Relaxed structures from a DFT study of these cases:
- a 2-atom Fe cluster on monolayer WSe2
- a single Fe adatom on monolayer WSe2
- a 3-atom Fe cluster on monolayer WSe2
- a 4-atom Fe cluster on monolayer WSe2
- a 5-atom Fe cluster on monolayer WSe2
- a 6-atom Fe cluster on monolayer WSe2

They can include metastable forms and reference structures, such as a clean host or a free molecule. Learned potentials proposed many of the starting structures, and made any amorphous part.

A slab (Fe5Se32W16, net moment 16 μB), relaxed in rev-vdW-DF2:
53
Lattice="13.2181 0 0 6.609 11.4472 0 0 0 21.8338" pbc="T T F"
Se 1.649 0.955 1.993
Se 4.956 0.962 1.975
Se 8.266 0.955 1.993
Se 11.565 0.951 1.991
Se 3.3 3.817 1.983
Se 6.614 3.817 1.982
Se 9.914 3.817 1.998
Se 13.218 3.816 1.998
Se 4.956 6.677 1.984
Se 8.263 6.678 1.988
Se 11.566 6.674 1.987
Se 14.869 6.678 1.988
Se 6.607 9.536 1.984
Se 9.912 9.536 1.982
Se 13.22 9.535 1.982
Se 16.525 9.536 1.984
W 3.314 -0.001 3.658
W 6.6 -0.001 3.657
W 1.657 2.87 3.675
W 4.957 2.873 3.662
W 8.257 2.87 3.675
W 11.566 2.857 3.678
W 3.306 5.725 3.667
W 6.608 5.725 3.666
W 9.914 5.729 3.676
W 13.218 5.729 3.675
W 4.957 8.581 3.669
W 8.252 8.585 3.667
W 11.566 8.583 3.662
W 14.88 8.585 3.667
W 6.602 11.434 3.669
W 16.53 11.434 3.67
Se 1.657 0.947 5.35
Se 8.256 0.947 5.35
Se 11.567 0.947 5.359
Se 4.957 0.972 5.351
Se 3.31 3.822 5.359
Se 6.604 3.822 5.359
Se 9.914 3.819 5.358
Se 13.218 3.819 5.358
Se 4.957 6.675 5.351
Se 8.255 6.679 5.354
Se 11.566 6.685 5.358
Se 14.876 6.679 5.354
Se 6.604 9.532 5.358
Se 9.919 9.541 5.359
Se 13.212 9.541 5.359
Se 16.528 9.531 5.359
Fe 2.647 0.534 7.706
Fe 7.268 0.535 7.708
Fe 10.408 10.099 7.774
Fe 12.725 10.1 7.774
Fe 4.957 0.762 7.854

A slab (Fe5Se32W16, net moment 16 μB), relaxed in PBEsol:
53
Lattice="13.0828 0 0 6.5414 11.33 0 0 0 21.6103" pbc="T T F"
Se 8.161 0.949 1.944
Se 11.453 0.947 1.931
Se 3.274 3.776 1.946
Se 9.804 3.782 1.943
Se 13.084 3.771 1.931
Se 4.915 6.604 1.93
Se 11.434 6.621 1.944
Se 6.544 9.439 1.946
Se 1.644 0.939 1.956
Se 4.917 0.938 1.964
Se 6.539 3.79 1.961
Se 8.165 6.604 1.961
Se 14.716 6.629 1.998
Se 9.823 9.435 1.964
Se 13.104 9.429 1.999
Se 16.336 9.434 1.998
W 6.555 0.007 3.647
W 9.81 0.049 3.612
W 13.078 0.002 3.62
W 4.907 2.834 3.627
W 8.177 2.833 3.624
W 11.446 2.833 3.606
W 14.714 2.836 3.62
W 13.04 5.642 3.611
W 3.311 5.664 3.619
W 6.523 5.676 3.641
W 9.812 5.664 3.625
W 4.927 8.464 3.619
W 8.176 8.496 3.627
W 11.448 8.482 3.647
W 9.819 11.326 3.634
W 14.711 8.502 3.697
Se 1.633 0.945 5.294
Se 4.904 0.955 5.309
Se 8.187 0.959 5.316
Se 11.454 0.963 5.295
Se 3.273 3.772 5.3
Se 6.543 3.774 5.304
Se 9.815 3.775 5.293
Se 13.07 3.761 5.295
Se 14.7 6.488 5.307
Se 8.179 6.609 5.304
Se 11.44 6.594 5.316
Se 6.546 9.442 5.3
Se 9.801 9.438 5.309
Se 16.449 9.518 5.307
Se 4.882 6.623 5.36
Se 13.033 9.47 5.376
Fe 14.787 8.457 6.715
Fe 14.854 6.364 7.7
Fe 16.945 7.209 7.704
Fe 16.635 9.443 7.7
Fe 15.136 8.255 8.988

A slab (Fe5Se32W16, net moment 16 μB), relaxed in rev-vdW-DF2:
53
Lattice="13.2181 0 0 6.609 11.4472 0 0 0 21.8338" pbc="T T F"
Se 1.659 0.95 1.987
Se 4.967 0.949 1.993
Se 8.247 0.96 1.975
Se 11.571 0.958 1.965
Se 3.308 3.815 1.978
Se 6.608 3.825 1.99
Se 9.907 3.819 1.976
Se 13.217 3.809 1.965
Se 4.964 6.673 1.959
Se 8.252 6.674 1.99
Se 11.554 6.687 1.974
Se 14.869 6.691 2.021
Se 6.611 9.536 1.978
Se 9.923 9.533 1.993
Se 13.233 9.53 2.022
Se 16.511 9.533 2.021
W 6.622 0.007 3.682
W 9.912 0.045 3.652
W 13.213 0.002 3.661
W 4.959 2.863 3.665
W 8.262 2.863 3.664
W 11.564 2.863 3.651
W 14.866 2.865 3.66
W 3.344 5.724 3.658
W 6.592 5.734 3.675
W 9.913 5.722 3.663
W 13.178 5.702 3.652
W 4.976 8.551 3.658
W 8.262 8.583 3.665
W 11.566 8.571 3.682
W 14.861 8.59 3.721
W 9.92 11.443 3.671
Se 1.651 0.955 5.342
Se 11.571 0.97 5.344
Se 3.308 3.811 5.347
Se 9.915 3.816 5.343
Se 13.207 3.803 5.344
Se 14.853 6.574 5.349
Se 8.262 6.676 5.35
Se 6.615 9.539 5.347
Se 16.603 9.606 5.349
Se 4.955 0.964 5.355
Se 8.27 0.966 5.362
Se 6.609 3.816 5.35
Se 4.937 6.689 5.401
Se 11.558 6.664 5.362
Se 9.904 9.536 5.355
Se 13.174 9.565 5.412
Fe 14.927 8.552 6.859
Fe 14.997 6.434 7.803
Fe 16.799 9.546 7.803
Fe 17.111 7.288 7.855
Fe 15.316 8.327 9.137

A slab (Fe6Se32W16, net moment 18 μB), relaxed in r2SCAN+rVV10:
54
Lattice="13.1976 0 0 6.5988 11.4295 0 0 0 21.8" pbc="T T F"
Se 1.65 0.955 1.988
Se 4.952 0.953 2.005
Se 8.246 0.953 2.005
Se 11.546 0.955 1.99
Se 3.303 3.803 2.015
Se 6.599 3.8 2.039
Se 9.896 3.803 2.014
Se 13.197 3.806 2.002
Se 4.924 6.675 1.962
Se 8.275 6.676 1.963
Se 11.548 6.659 2.012
Se 14.849 6.659 2.012
Se 6.598 9.526 1.981
Se 9.905 9.527 1.987
Se 13.2 9.527 2.007
Se 16.493 9.527 1.987
W 6.597 5.79 3.617
W 8.251 8.57 3.642
W 18.142 8.568 3.644
W -0.001 -0.001 3.651
W 6.598 0.009 3.674
W 4.921 2.833 3.683
W 8.277 2.833 3.682
W 11.553 2.85 3.665
W 14.84 2.849 3.664
W 3.316 5.714 3.673
W 9.881 5.713 3.673
W 13.197 5.702 3.673
W 11.542 8.573 3.663
W 14.855 8.573 3.664
W 9.886 11.426 3.653
W 16.506 11.425 3.655
Se 1.642 0.943 5.326
Se 11.555 0.942 5.326
Se 13.198 3.8 5.338
Se 6.601 3.924 5.297
Se 4.96 6.682 5.328
Se 8.238 6.684 5.326
Se 11.545 6.67 5.329
Se 14.851 6.669 5.33
Se 6.598 9.523 5.306
Se 9.886 9.52 5.319
Se 13.199 9.512 5.329
Se 16.511 9.519 5.322
Se 4.942 0.902 5.365
Se 8.255 0.903 5.365
Se 3.266 3.821 5.377
Se 9.932 3.821 5.378
Fe 5.108 2.9 6.842
Fe 8.089 2.897 6.85
Fe 6.596 4.512 7.697
Fe 6.596 1.7 8.207
Fe 5.349 3.379 9.237
Fe 7.84 3.381 9.241

A slab (Fe6Se32W16, net moment 20 μB), relaxed in r2SCAN+rVV10:
54
Lattice="13.1976 0 0 6.5988 11.4295 0 0 0 21.8" pbc="T T F"
Se 4.957 0.947 2.006
Se 1.652 0.952 1.989
Se 8.244 0.966 2.022
Se 11.556 0.958 1.983
Se 3.296 3.81 1.985
Se 6.612 3.801 2.008
Se 9.886 3.804 2.03
Se 13.193 3.809 2.001
Se 4.944 6.669 1.983
Se 8.261 6.672 1.991
Se 11.54 6.663 2.01
Se 14.843 6.667 2.001
Se 6.604 9.522 1.989
Se 9.899 9.522 1.994
Se 13.198 9.536 2.009
Se 16.495 9.517 1.981
W 6.603 5.732 3.641
W 18.145 8.575 3.649
W 16.521 11.415 3.641
W 0.002 -0.001 3.652
W 6.598 0.007 3.682
W 11.554 2.841 3.668
W 1.651 2.851 3.657
W 4.937 2.86 3.651
W 8.241 2.859 3.702
W 3.301 5.711 3.657
W 9.884 5.721 3.679
W 13.194 5.712 3.668
W 8.25 8.573 3.66
W 11.543 8.575 3.666
W 14.853 8.574 3.662
W 9.886 11.423 3.656
Se 1.645 0.948 5.323
Se 11.554 0.935 5.327
Se 4.941 0.964 5.34
Se 3.294 3.811 5.328
Se 13.207 3.805 5.327
Se 4.949 6.676 5.319
Se 8.235 6.675 5.337
Se 11.55 6.674 5.334
Se 14.852 6.666 5.324
Se 6.596 9.527 5.316
Se 9.894 9.526 5.33
Se 13.199 9.514 5.333
Se 16.507 9.521 5.323
Se 8.284 0.898 5.355
Se 9.938 3.822 5.365
Se 6.533 3.862 5.351
Fe 8.233 2.793 6.911
Fe 5.754 1.716 7.691
Fe 6.405 3.941 7.82
Fe 7.741 1.594 8.9
Fe 8.354 3.827 9.096
Fe 6.004 2.831 9.806

A slab (Fe6Se32W16, net moment 18 μB), relaxed in r2SCAN+rVV10:
54
Lattice="13.1976 0 0 6.5988 11.4295 0 0 0 21.8" pbc="T T F"
Se 4.934 0.944 1.989
Se 8.258 0.947 1.995
Se 11.576 0.945 2.033
Se 3.285 3.8 1.989
Se 6.597 3.809 1.972
Se 9.909 3.809 1.969
Se 13.204 3.817 1.983
Se 4.95 6.678 1.998
Se 8.252 6.679 1.971
Se 11.557 6.672 1.981
Se 14.848 6.682 1.992
Se 9.907 9.527 1.985
Se 13.212 9.517 1.991
Se 16.499 9.523 2.018
Se 6.605 9.552 2.037
Se 1.611 0.929 2.053
W 4.947 2.856 3.648
W 8.253 2.878 3.635
W 11.559 2.886 3.65
W 6.619 5.706 3.637
W 9.902 5.717 3.633
W 16.479 5.708 3.648
W 13.183 11.417 3.647
W 14.824 2.878 3.664
W 13.199 5.719 3.654
W 8.279 8.57 3.653
W 11.552 8.571 3.653
W 14.844 8.57 3.683
W 18.147 8.579 3.675
W 9.906 11.399 3.665
W 16.506 11.426 3.667
W 19.765 11.413 3.741
Se 4.953 0.952 5.317
Se 8.224 0.969 5.282
Se 3.3 3.811 5.316
Se 6.602 3.809 5.308
Se 9.894 3.833 5.311
Se 13.192 3.827 5.336
Se 4.949 6.632 5.287
Se 8.267 6.652 5.311
Se 11.545 6.666 5.311
Se 14.845 6.66 5.334
Se 9.913 9.511 5.338
Se 13.189 9.526 5.333
Se 1.715 0.991 5.388
Se 11.448 1.04 5.422
Se 6.626 9.398 5.426
Se 16.486 9.522 5.374
Fe 19.735 11.395 6.591
Fe 4.676 7.667 7.542
Fe 8.926 0.272 7.573
Fe 11.266 0.294 7.985
Fe 5.851 9.663 8.038
Fe 16.686 9.673 7.953

A slab (Fe6Se32W16, net moment 18 μB), relaxed in r2SCAN+rVV10:
54
Lattice="13.1976 0 0 6.5988 11.4295 0 0 0 21.8" pbc="T T F"
Se 4.937 0.951 1.947
Se 6.594 3.821 1.948
Se 8.253 6.665 1.947
Se 11.556 6.663 1.948
Se 9.903 9.521 1.948
Se 1.59 0.922 2.038
Se 8.288 0.93 2.007
Se 3.285 3.818 1.961
Se 9.92 3.796 1.959
Se 13.183 3.803 1.973
Se 4.947 6.734 2.038
Se 14.846 6.684 1.973
Se 13.22 9.512 1.959
Se 11.557 0.918 2.084
Se 6.577 9.537 2.091
Se 16.531 9.534 2.085
W 4.944 2.86 3.618
W 8.252 2.889 3.616
W 14.829 2.885 3.637
W 6.629 5.715 3.627
W 9.906 5.712 3.616
W 13.193 5.717 3.632
W 16.465 5.717 3.637
W 8.304 8.539 3.635
W 11.554 8.566 3.616
W 9.914 11.404 3.626
W 13.171 11.411 3.615
W 11.549 2.877 3.671
W 14.83 8.56 3.671
W 16.504 11.426 3.734
W 18.147 8.597 3.766
W 19.773 11.418 3.765
Se 4.946 0.955 5.285
Se 8.136 1.017 5.283
Se 3.3 3.81 5.293
Se 6.594 3.811 5.285
Se 9.882 3.838 5.306
Se 13.202 3.836 5.322
Se 8.278 6.638 5.302
Se 14.827 6.649 5.322
Se 11.545 6.668 5.287
Se 9.937 9.514 5.301
Se 13.165 9.525 5.306
Se 1.756 1.018 5.352
Se 4.946 6.542 5.353
Se 11.498 1.073 5.519
Se 6.777 9.421 5.48
Se 16.367 9.508 5.52
Fe 0.08 0.015 6.659
Fe 4.978 8.496 6.656
Fe 9.615 0.168 6.906
Fe 11.599 0.422 8.212
Fe 16.988 9.747 8.212
Fe 6.095 9.817 8.301

A slab (Fe6Se32W16, net moment 18 μB), relaxed in r2SCAN+rVV10:
54
Lattice="13.1976 0 0 6.5988 11.4295 0 0 0 21.8" pbc="T T F"
Se 1.649 0.942 2.007
Se 4.95 0.942 2.007
Se 8.224 0.96 1.961
Se 11.572 0.96 1.961
Se 3.299 3.813 1.999
Se 6.593 3.813 1.982
Se 9.898 3.814 1.975
Se 13.203 3.813 1.982
Se 4.947 6.671 2.007
Se 8.248 6.67 1.986
Se 11.548 6.67 1.986
Se 14.85 6.67 2.007
Se 6.59 9.513 2.02
Se 9.898 9.519 2
Se 13.206 9.513 2.02
Se 16.497 9.513 2.046
W 9.898 0.078 3.621
W 8.247 2.856 3.638
W 11.549 2.856 3.638
W 9.898 5.715 3.649
W 6.615 0.002 3.671
W 13.182 0.001 3.671
W 4.954 2.858 3.659
W 14.842 2.858 3.659
W 6.613 5.711 3.651
W 13.183 5.711 3.651
W 16.497 5.721 3.671
W 4.971 8.547 3.692
W 14.825 8.547 3.692
W 8.255 8.561 3.665
W 11.542 8.561 3.665
W 9.898 11.418 3.671
Se 1.647 0.957 5.328
Se 4.952 0.957 5.328
Se 8.256 0.975 5.327
Se 11.54 0.974 5.327
Se 3.299 3.794 5.328
Se 6.612 3.804 5.316
Se 9.898 3.808 5.305
Se 13.185 3.804 5.316
Se 8.257 6.656 5.328
Se 11.54 6.656 5.328
Se 9.898 9.515 5.338
Se 16.497 9.658 5.315
Se 4.955 6.603 5.374
Se 14.841 6.602 5.374
Se 6.637 9.539 5.381
Se 13.16 9.539 5.381
Fe 14.999 8.603 6.799
Fe 17.996 8.605 6.8
Fe 16.495 10.14 7.789
Fe 16.5 7.269 8.024
Fe 15.25 8.845 9.214
Fe 17.745 8.848 9.214

A slab (Fe6Se32W16, net moment 18 μB), relaxed in r2SCAN+rVV10:
54
Lattice="13.1976 0 0 6.5988 11.4295 0 0 0 21.8" pbc="T T F"
Se 1.65 0.955 1.988
Se 4.952 0.954 2.006
Se 8.246 0.953 2.006
Se 11.547 0.954 1.987
Se 3.305 3.8 2.016
Se 6.599 3.799 2.04
Se 9.893 3.801 2.016
Se 13.197 3.805 2.002
Se 4.924 6.675 1.96
Se 8.273 6.675 1.96
Se 11.547 6.657 2.009
Se 14.847 6.657 2.009
Se 6.598 9.528 1.976
Se 9.904 9.527 1.985
Se 13.198 9.527 2.002
Se 16.491 9.528 1.983
W 6.6 5.793 3.618
W 4.949 8.57 3.639
W 8.249 8.57 3.64
W 0 0 3.651
W 6.599 0.006 3.673
W 1.645 2.849 3.665
W 4.923 2.834 3.686
W 8.275 2.833 3.686
W 11.554 2.848 3.665
W 3.316 5.714 3.672
W 9.882 5.715 3.672
W 13.198 5.703 3.674
W 11.544 8.573 3.661
W 14.851 8.573 3.661
W 9.887 11.427 3.653
W 16.51 11.427 3.653
Se 1.642 0.942 5.328
Se 11.555 0.943 5.329
Se 13.197 3.8 5.34
Se 6.599 3.932 5.301
Se 4.958 6.686 5.327
Se 8.239 6.686 5.328
Se 11.545 6.671 5.33
Se 14.85 6.671 5.33
Se 6.598 9.522 5.307
Se 9.885 9.519 5.318
Se 13.198 9.51 5.33
Se 16.511 9.519 5.317
Se 4.943 0.895 5.371
Se 8.255 0.895 5.371
Se 3.263 3.823 5.383
Se 9.934 3.823 5.381
Fe 5.097 2.89 6.817
Fe 8.099 2.892 6.819
Fe 6.597 4.473 7.733
Fe 6.596 1.643 8.134
Fe 5.344 3.283 9.228
Fe 7.846 3.28 9.231

A slab (Fe6Se32W16, net moment 18 μB), relaxed in r2SCAN+rVV10:
54
Lattice="13.1976 0 0 6.5988 11.4295 0 0 0 21.8" pbc="T T F"
Se 1.644 0.971 1.994
Se 4.956 0.967 1.996
Se 8.261 0.955 2.008
Se 11.536 0.96 2.004
Se 3.301 3.801 2.006
Se 6.596 3.805 2.011
Se 9.899 3.807 2.014
Se 13.199 3.809 2.008
Se 4.949 6.663 1.991
Se 8.251 6.655 2.002
Se 11.549 6.665 2.01
Se 14.845 6.666 2
Se 6.591 9.522 1.986
Se 9.908 9.526 1.961
Se 13.201 9.518 1.985
Se 16.494 9.529 2.005
W 13.191 0.003 3.648
W 8.264 8.582 3.631
W 9.895 11.424 3.634
W 9.901 0 3.679
W 4.944 2.863 3.678
W 8.246 2.857 3.679
W 11.553 2.86 3.679
W 14.846 2.869 3.676
W 3.303 5.714 3.66
W 6.58 5.715 3.664
W 9.902 5.71 3.674
W 13.205 5.707 3.667
W 4.942 8.555 3.657
W 11.543 8.589 3.654
W 14.841 8.567 3.662
W 13.202 11.415 3.65
Se 1.652 0.941 5.326
Se 4.945 0.929 5.321
Se 8.238 0.944 5.334
Se 11.559 0.949 5.337
Se 3.297 3.822 5.342
Se 6.598 3.817 5.341
Se 9.899 3.809 5.344
Se 13.197 3.814 5.35
Se 4.942 6.664 5.336
Se 8.251 6.686 5.331
Se 11.543 6.681 5.348
Se 14.855 6.663 5.33
Se 6.613 9.52 5.305
Se 9.898 9.539 5.321
Se 13.192 9.524 5.333
Se 16.496 9.513 5.328
Fe 4.276 0.194 7.75
Fe 8.711 7.482 7.712
Fe 10.973 7.63 7.677
Fe 7.496 9.535 7.744
Fe 9.761 9.616 7.702
Fe 2.008 0.269 7.762

A slab (Fe6Se32W16, net moment 18 μB), relaxed in r2SCAN+rVV10:
54
Lattice="13.1976 0 0 6.5988 11.4295 0 0 0 21.8" pbc="T T F"
Se 1.643 0.964 1.993
Se 4.959 0.96 2.002
Se 8.25 0.952 2.006
Se 11.54 0.959 1.997
Se 3.301 3.811 2
Se 6.597 3.812 2.006
Se 9.898 3.807 2.008
Se 13.197 3.813 2.006
Se 4.944 6.658 1.993
Se 8.247 6.657 2.002
Se 11.55 6.665 2.009
Se 14.848 6.661 2
Se 6.594 9.522 1.988
Se 9.909 9.526 1.955
Se 13.2 9.523 1.99
Se 16.494 9.525 1.999
W 13.189 0.005 3.648
W 8.278 8.586 3.634
W 9.894 11.415 3.638
W 9.901 -0.001 3.67
W 1.657 2.869 3.669
W 4.944 2.872 3.671
W 8.246 2.858 3.675
W 11.547 2.857 3.675
W 3.3 5.712 3.669
W 6.581 5.716 3.666
W 9.898 5.708 3.67
W 13.212 5.714 3.669
W 4.94 8.553 3.656
W 11.537 8.592 3.657
W 14.845 8.564 3.662
W 13.206 11.415 3.663
Se 1.65 0.943 5.324
Se 4.943 0.939 5.324
Se 8.248 0.947 5.336
Se 11.552 0.948 5.336
Se 3.299 3.814 5.346
Se 6.597 3.815 5.341
Se 9.896 3.808 5.342
Se 13.201 3.811 5.34
Se 4.943 6.667 5.341
Se 8.256 6.688 5.338
Se 11.54 6.677 5.341
Se 14.853 6.668 5.339
Se 6.61 9.518 5.306
Se 9.899 9.539 5.339
Se 13.195 9.516 5.339
Se 16.497 9.517 5.328
Fe 11.051 7.706 7.627
Fe 4.218 0.28 7.682
Fe 8.79 7.469 7.686
Fe 7.499 9.477 7.715
Fe 1.932 0.238 7.751
Fe 9.768 9.652 7.757

A slab (Fe6Se32W16, net moment 18 μB), relaxed in r2SCAN+rVV10:
54
Lattice="13.1976 0 0 6.5988 11.4295 0 0 0 21.8" pbc="T T F"
Se 1.652 0.956 2.002
Se 4.947 0.956 2.002
Se 8.249 0.952 2.006
Se 11.547 0.952 2.007
Se 3.299 3.81 2.009
Se 6.595 3.81 2.002
Se 9.898 3.805 1.996
Se 13.202 3.809 2.002
Se 4.947 6.663 2.002
Se 8.243 6.664 1.976
Se 11.553 6.664 1.976
Se 14.849 6.663 2.002
Se 6.595 9.527 1.996
Se 9.898 9.531 1.976
Se 13.202 9.527 1.995
Se 16.497 9.525 2.007
W 9.898 5.73 3.638
W 8.262 8.565 3.638
W 11.535 8.565 3.637
W 0.004 -0.001 3.665
W 6.596 -0.001 3.664
W 9.898 0.001 3.685
W 1.65 2.858 3.673
W 4.949 2.857 3.673
W 8.248 2.861 3.665
W 11.55 2.861 3.664
W 3.3 5.715 3.672
W 6.605 5.718 3.664
W 13.192 5.718 3.664
W 4.953 8.569 3.664
W 14.844 8.569 3.664
W 9.898 11.422 3.664
Se 1.654 0.949 5.337
Se 4.945 0.949 5.336
Se 3.3 3.81 5.338
Se 6.6 3.815 5.336
Se 9.899 3.815 5.324
Se 13.197 3.815 5.337
Se 4.954 6.665 5.336
Se 8.257 6.672 5.32
Se 11.539 6.673 5.32
Se 14.842 6.665 5.336
Se 6.604 9.522 5.325
Se 9.899 9.514 5.32
Se 13.192 9.521 5.324
Se 8.25 0.951 5.355
Se 11.546 0.952 5.355
Se 16.497 9.526 5.354
Fe 9.89 2.733 7.528
Fe 14.121 10.057 7.535
Fe 18.863 10.057 7.527
Fe 8.723 0.671 7.891
Fe 11.061 0.673 7.881
Fe 16.49 10.075 7.878

A slab (Fe6Se32W16, net moment 18 μB), relaxed in PBEsol:
54
Lattice="13.0828 0 0 6.5414 11.33 0 0 0 21.6103" pbc="T T F"
Se 6.532 9.442 1.943
Se 9.818 9.442 1.933
Se 13.09 9.445 1.942
Se 8.178 0.944 1.97
Se 11.442 0.949 1.962
Se 1.624 0.955 1.95
Se 4.918 0.954 1.956
Se 3.273 3.778 1.96
Se 6.538 3.779 1.97
Se 9.81 3.773 1.97
Se 13.083 3.779 1.965
Se 4.904 6.605 1.959
Se 8.173 6.598 1.957
Se 11.449 6.598 1.958
Se 14.719 6.606 1.96
Se 16.354 9.441 1.962
W 3.269 0.007 3.604
W 1.642 2.842 3.634
W 4.899 2.84 3.639
W 8.172 2.833 3.645
W 11.45 2.834 3.642
W 3.27 5.664 3.636
W 6.53 5.669 3.637
W 9.812 5.666 3.635
W 13.092 5.665 3.636
W 4.905 8.488 3.629
W 8.175 8.502 3.604
W 11.461 8.5 3.611
W 14.712 8.494 3.629
W 6.538 11.324 3.623
W 13.084 11.315 3.633
W 16.356 11.327 3.64
Se 1.64 0.932 5.309
Se 4.894 0.929 5.311
Se 8.175 0.937 5.312
Se 11.453 0.94 5.311
Se 3.268 3.783 5.32
Se 6.537 3.781 5.316
Se 9.811 3.778 5.315
Se 13.088 3.778 5.313
Se 4.899 6.609 5.316
Se 8.183 6.631 5.318
Se 11.44 6.621 5.316
Se 14.722 6.612 5.311
Se 6.558 9.439 5.309
Se 13.074 9.43 5.318
Se 16.351 9.434 5.306
Se 9.824 9.452 5.276
Fe 4.198 0.216 7.629
Fe 8.659 7.392 7.64
Fe 10.865 7.554 7.581
Fe 7.533 9.444 7.623
Fe 9.751 9.528 7.592
Fe 1.991 0.25 7.651

A slab (Fe6Se32W16, net moment 18 μB), relaxed in rev-vdW-DF2:
54
Lattice="13.2181 0 0 6.609 11.4472 0 0 0 21.8338" pbc="T T F"
Se 1.641 0.964 1.982
Se 4.967 0.964 1.985
Se 8.264 0.955 1.999
Se 11.561 0.959 1.995
Se 3.306 3.816 1.992
Se 6.605 3.816 1.999
Se 9.913 3.814 2.002
Se 13.218 3.818 1.997
Se 4.953 6.673 1.986
Se 8.258 6.664 1.987
Se 11.568 6.665 1.986
Se 14.87 6.673 1.99
Se 6.599 9.541 1.971
Se 9.919 9.54 1.962
Se 13.227 9.543 1.969
Se 16.523 9.54 1.99
W 3.303 0.007 3.644
W 8.257 8.589 3.64
W 11.58 8.586 3.645
W 1.657 2.871 3.674
W 4.951 2.868 3.678
W 8.257 2.863 3.683
W 11.569 2.864 3.683
W 3.304 5.723 3.674
W 6.596 5.725 3.673
W 9.915 5.726 3.675
W 13.225 5.723 3.675
W 4.955 8.576 3.664
W 14.867 8.582 3.665
W 6.607 11.441 3.663
W 13.22 11.434 3.669
W 16.525 11.444 3.678
Se 6.623 9.534 5.35
Se 9.925 9.546 5.314
Se 1.658 0.943 5.358
Se 4.947 0.937 5.355
Se 8.258 0.947 5.359
Se 11.571 0.949 5.359
Se 3.302 3.822 5.366
Se 6.605 3.819 5.364
Se 9.912 3.819 5.363
Se 13.223 3.818 5.363
Se 4.95 6.679 5.361
Se 8.263 6.697 5.361
Se 11.559 6.695 5.363
Se 14.874 6.681 5.357
Se 13.212 9.53 5.357
Se 16.521 9.531 5.352
Fe 9.85 9.588 7.67
Fe 2.041 0.241 7.774
Fe 4.259 0.179 7.778
Fe 8.708 7.451 7.769
Fe 10.928 7.564 7.761
Fe 7.613 9.544 7.751

A slab (Fe6Se32W16, net moment 16 μB), relaxed in PBEsol:
54
Lattice="13.0828 0 0 6.5414 11.33 0 0 0 21.6103" pbc="T T F"
Se 8.148 0.955 1.917
Se 11.476 0.955 1.917
Se 3.271 3.775 1.943
Se 6.534 3.788 1.937
Se 9.812 3.788 1.93
Se 13.09 3.788 1.937
Se 8.177 6.612 1.949
Se 11.447 6.612 1.949
Se 1.635 0.929 1.957
Se 4.906 0.929 1.957
Se 4.913 6.624 1.973
Se 14.711 6.624 1.973
Se 6.522 9.425 1.988
Se 9.812 9.43 1.968
Se 13.102 9.425 1.988
Se 16.354 9.427 2.012
W 6.555 0.005 3.634
W 13.07 0.005 3.634
W 9.812 0.086 3.582
W 4.91 2.83 3.616
W 8.175 2.838 3.6
W 11.45 2.838 3.6
W 14.714 2.83 3.616
W 6.561 5.665 3.627
W 9.812 5.664 3.622
W 13.063 5.665 3.627
W 16.353 5.668 3.616
W 8.174 8.475 3.637
W 11.45 8.475 3.637
W 9.812 11.321 3.635
W 4.915 8.472 3.672
W 14.709 8.472 3.672
Se 1.635 0.95 5.299
Se 4.907 0.95 5.299
Se 8.18 0.976 5.292
Se 11.445 0.976 5.292
Se 3.271 3.76 5.281
Se 6.552 3.766 5.286
Se 9.812 3.773 5.279
Se 13.072 3.765 5.286
Se 8.185 6.597 5.315
Se 11.439 6.597 5.315
Se 9.812 9.431 5.307
Se 16.354 9.625 5.299
Se 4.903 6.5 5.379
Se 14.721 6.5 5.38
Se 6.582 9.461 5.373
Se 13.042 9.461 5.373
Fe 14.849 8.47 6.548
Fe 17.858 8.47 6.547
Fe 16.353 6.956 7.553
Fe 16.353 9.752 7.837
Fe 15.055 8.271 8.893
Fe 17.652 8.27 8.893

A slab (Fe6Se32W16, net moment 18 μB), relaxed in rev-vdW-DF2:
54
Lattice="13.2181 0 0 6.609 11.4472 0 0 0 21.8338" pbc="T T F"
Se 8.235 0.963 1.946
Se 11.592 0.963 1.946
Se 1.652 0.945 1.998
Se 4.957 0.944 1.998
Se 3.304 3.818 1.991
Se 6.603 3.821 1.973
Se 9.914 3.819 1.963
Se 13.224 3.821 1.973
Se 4.956 6.679 1.992
Se 8.258 6.682 1.979
Se 11.569 6.683 1.979
Se 14.871 6.679 1.992
Se 6.603 9.528 2.009
Se 9.914 9.532 1.993
Se 13.225 9.528 2.009
Se 16.523 9.528 2.033
W 9.914 0.086 3.621
W 8.26 2.861 3.643
W 11.567 2.861 3.643
W 6.626 0.001 3.676
W 13.201 0.001 3.676
W 4.964 2.863 3.666
W 14.864 2.863 3.666
W 6.619 5.721 3.661
W 9.914 5.722 3.654
W 13.208 5.721 3.66
W 16.523 5.735 3.674
W 4.983 8.552 3.695
W 8.267 8.577 3.676
W 11.56 8.577 3.676
W 14.844 8.552 3.695
W 9.914 11.434 3.679
Se 8.269 0.976 5.348
Se 11.558 0.976 5.348
Se 3.305 3.803 5.349
Se 6.623 3.808 5.341
Se 9.914 3.814 5.327
Se 13.204 3.808 5.341
Se 16.523 9.668 5.298
Se 1.649 0.958 5.351
Se 4.96 0.958 5.351
Se 4.96 6.611 5.405
Se 14.868 6.611 5.404
Se 8.271 6.665 5.351
Se 11.556 6.665 5.351
Se 9.914 9.532 5.366
Se 6.643 9.554 5.407
Se 13.184 9.554 5.407
Fe 15.045 8.623 6.806
Fe 18 8.623 6.806
Fe 16.522 10.195 7.804
Fe 16.523 7.284 8.031
Fe 15.288 8.898 9.209
Fe 17.757 8.899 9.208
